Relaxed surfaces of Ga2TeSi (P-4m2)

Miller indices refer to the conventional cell with roughly a = 4.0 Å, c = 6.2 Å. A slab's termination, or an adsorbate's site, needn't be the most stable one. Unless it was free, the lattice is the bulk crystal's, which may come from another functional.

A (001) slab with Ga2 beyond the crystal's formula (10 Ga, 4 Si and 4 Te atoms), relaxed in r2SCAN+rVV10:
18
Lattice="5.89 0 0 0 5.89 0 0 0 29.4627" pbc="T T F"
Te 3.168 2.598 8.793
Ga 5.034 0.721 9.555
Ga 1.408 1.533 10.526
Ga 4.229 4.355 10.535
Si 5.787 2.993 11.768
Si 2.753 5.865 11.768
Ga 4.3 1.452 12.933
Ga 1.363 4.391 13.046
Te 5.742 0 14.731
Te 2.876 2.945 14.731
Ga 1.363 1.499 16.417
Ga 4.3 4.438 16.53
Si 2.753 0.025 17.694
Si 5.787 2.897 17.695
Ga 4.229 1.535 18.927
Ga 1.408 4.357 18.936
Ga 5.034 5.169 19.907
Te 3.168 3.292 20.669

A (001) slab with Ga4Te2 beyond the crystal's formula (8 Ga, 2 Si and 4 Te atoms), relaxed in r2SCAN+rVV10:
14
Lattice="5.89 0 0 0 5.89 0 0 0 23.5966" pbc="T T F"
Ga 4.123 1.292 6.754
Ga 2.353 5.414 7.846
Te 5.74 0.028 8.828
Te 2.856 2.914 8.83
Ga 1.332 1.49 10.603
Ga 4.323 4.392 10.602
Si 2.831 0 11.798
Si 5.777 2.945 11.798
Ga 4.323 1.498 12.995
Ga 1.332 4.4 12.993
Te 2.856 2.976 14.767
Te 5.74 5.862 14.768
Ga 2.353 0.476 15.75
Ga 4.123 4.598 16.843

A (001) slab with Te2 beyond the crystal's formula (8 Ga, 4 Si and 6 Te atoms), relaxed in r2SCAN+rVV10:
18
Lattice="5.89 0 0 0 5.89 0 0 0 25.9923" pbc="T T F"
Te 2.487 3.413 7.163
Te 0.458 5.422 7.163
Ga 1.473 1.473 8.846
Ga 4.418 4.418 8.875
Si 3.014 0.088 10.072
Si 5.821 2.857 10.072
Ga 1.473 4.418 11.134
Ga 4.418 1.473 11.39
Te 2.945 3.025 12.996
Te 0 5.81 12.996
Ga 1.473 1.473 14.603
Ga 4.418 4.418 14.859
Si 2.876 0.088 15.92
Si 0.069 2.857 15.92
Ga 4.418 1.473 17.146
Ga 1.473 4.418 17.117
Te 3.403 3.413 18.829
Te 5.432 5.422 18.829

A (001) slab (8 Ga, 4 Si and 4 Te atoms), relaxed in r2SCAN+rVV10:
16
Lattice="5.89 0 0 0 5.89 0 0 0 25.9923" pbc="T T F"
Te 0 0 7.004
Ga 1.218 1.218 8.916
Ga 4.672 4.672 8.916
Si 2.945 0 10.044
Si 0 2.945 10.044
Ga 4.411 1.479 11.256
Ga 1.479 4.411 11.256
Te 0 0 12.996
Te 2.945 2.945 12.996
Ga 1.479 1.479 14.737
Ga 4.411 4.411 14.737
Si 2.945 0 15.948
Si 0 2.945 15.948
Ga 4.672 1.218 17.076
Ga 1.218 4.672 17.076
Te 0 0 18.988
